Relaxed crystal structures

Ti4Zn3Ga (Pmmm), relaxed in r2SCAN:
{"group": "Pmmm", "cell": {"a": 3.901, "b": 3.979, "c": 7.958}, "sites": [["Ti", "1a", 0, 0, 0], ["Ti", "1c", 0, 0, 0.5], ["Ti", "2r", 0, 0.5, 0.2497], ["Zn", "1f", 0.5, 0.5, 0], ["Zn", "2s", 0.5, 0, 0.2473], ["Ga", "1h", 0.5, 0.5, 0.5]]}

Ti3Ni2Zn3 (P-62m), relaxed in r2SCAN:
{"group": "P-62m", "cell": {"a": 6.583, "c": 3.04}, "sites": [["Ti", "3f", 0.4212, 0, 0], ["Ni", "2d", "1/3", "2/3", 0.5], ["Zn", "3g", 0.7703, 0, 0.5]]}

Ti3Ni2Zn3 (P4/mmm), relaxed in r2SCAN:
{"group": "P4/mmm", "cell": {"a": 2.896, "c": 13.45}, "sites": [["Ti", "1a", 0, 0, 0], ["Ni", "2h", 0.5, 0.5, 0.1051], ["Ti", "2g", 0, 0, 0.2361], ["Zn", "2h", 0.5, 0.5, 0.3764], ["Zn", "1b", 0, 0, 0.5]]}

Ti3Zn2In2 (Cmmm), relaxed in r2SCAN:
{"group": "Cmmm", "cell": {"a": 4.255, "b": 19.197, "c": 2.972}, "sites": [["Ti", "2a", 0, 0, 0], ["Ti", "4i", 0, 0.1584, 0], ["Zn", "4j", 0, 0.2815, 0.5], ["In", "4j", 0, 0.4209, 0.5]]}

Ti3Zn2In2 (Cmmm), relaxed in r2SCAN:
{"group": "Cmmm", "cell": {"a": 2.937, "b": 28.19, "c": 3.017}, "sites": [["Ti", "2a", 0, 0, 0], ["Ti", "4i", 0, 0.126, 0], ["Zn", "4j", 0, 0.4367, 0.5], ["In", "4j", 0, 0.2983, 0.5]]}

Ti5Co2Zn4 (Pbam), relaxed in r2SCAN:
{"group": "Pbam", "cell": {"a": 6.804, "b": 15.892, "c": 2.936}, "sites": [["Ti", "2a", 0, 0, 0], ["Ti", "4g", 0.1369, 0.4205, 0], ["Ti", "4g", 0.2344, 0.7203, 0], ["Co", "4h", 0.0526, 0.3081, 0.5], ["Zn", "4h", 0.0565, 0.8495, 0.5], ["Zn", "4h", 0.2028, 0.5709, 0.5]]}

Ti5Co2Zn4 (I4/mmm), relaxed in r2SCAN:
{"group": "I4/mmm", "cell": {"a": 2.94, "c": 37.079}, "sites": [["Ti", "2a", 0, 0, 0], ["Ti", "4e", 0, 0, 0.0815], ["Ti", "4e", 0, 0, 0.1782], ["Co", "4e", 0, 0, 0.4592], ["Zn", "4e", 0, 0, 0.37], ["Zn", "4e", 0, 0, 0.2714]]}
